Relaxed point defects in HfTa2N (P4/nmm)

Each is one defect in a periodic cell, named by the atoms that it adds and removes. Nearby atoms may have rearranged, and its site needn't be the most stable one. Unless it was free, the lattice is the bulk crystal's, which may come from another functional.

One interstitial Se atom (Hf16N16SeTa32), relaxed in r2SCAN with the lattice free:
65
Lattice="-6.6022 -6.6022 0 -6.6087 6.6087 -0.0052 6.601 0.0011 -11.2899" pbc="T T T"
Hf -2.366 0.716 -10.36
N -0.86 -4.087 -10.259
N -4.164 -0.788 -10.295
N -0.869 -0.781 -10.321
N 2.438 -0.789 -10.259
Se -4.189 2.539 -10.305
N -0.862 2.514 -10.295
N 2.442 2.511 -10.27
N -0.86 5.813 -10.309
Hf -2.531 -2.452 -10.227
Hf 0.622 -2.271 -10.219
Hf -5.954 0.708 -10.224
Hf 0.803 0.881 -10.227
Hf 4.087 0.865 -10.182
Hf 0.798 4.154 -10.228
Hf -2.357 4.304 -10.224
N -2.516 0.866 -8.241
Ta -4.161 -4.091 -8.111
Ta -0.855 -4.09 -8.106
Ta -7.455 -0.797 -8.083
Ta 2.44 -0.795 -8.106
Ta -4.058 -0.688 -8.141
Ta -0.965 -0.684 -8.1
Ta -0.962 2.409 -8.141
Ta -4.041 2.392 -7.862
Ta -2.509 -5.743 -6.589
Ta -5.801 -2.451 -6.558
Ta -2.513 -2.431 -6.522
Ta 0.787 -2.436 -6.534
Ta -5.814 0.829 -6.495
Ta 0.782 0.863 -6.522
Ta -2.479 4.165 -6.495
Ta -2.474 0.824 -6.132
Ta -4.153 -4.099 -4.913
Ta -7.454 -0.798 -4.897
Ta -7.457 2.512 -4.912
Ta -4.161 5.807 -4.912
Ta -4.189 -0.826 -4.778
Ta -0.811 -0.839 -4.764
Ta -4.188 2.539 -4.803
Ta -0.824 2.539 -4.778
Ta -2.493 -2.463 -3.3
Ta -5.814 -2.438 -3.297
Ta -9.092 0.841 -3.347
Ta 0.813 0.843 -3.3
Ta -5.824 0.877 -3.26
Ta -5.788 4.138 -3.264
Ta -2.527 4.175 -3.26
Ta -2.515 0.865 -3.232
Hf -4.147 -4.105 -1.543
Hf -7.463 -0.789 -1.28
Hf -7.438 -4.085 -1.176
Hf -10.761 -0.779 -1.232
Hf -4.167 -0.814 -1.176
Hf -0.844 -0.806 -1.219
N -9.103 0.851 -1.212
Hf -7.473 2.509 -1.232
Hf -4.163 2.513 -1.168
N -5.844 -5.768 -1.144
N -9.116 -2.461 -1.124
N -5.828 -2.424 -1.129
N -2.484 -2.407 -1.144
N -5.791 0.864 -1.124
N -2.506 0.857 -1.097
N -5.804 4.154 -1.117
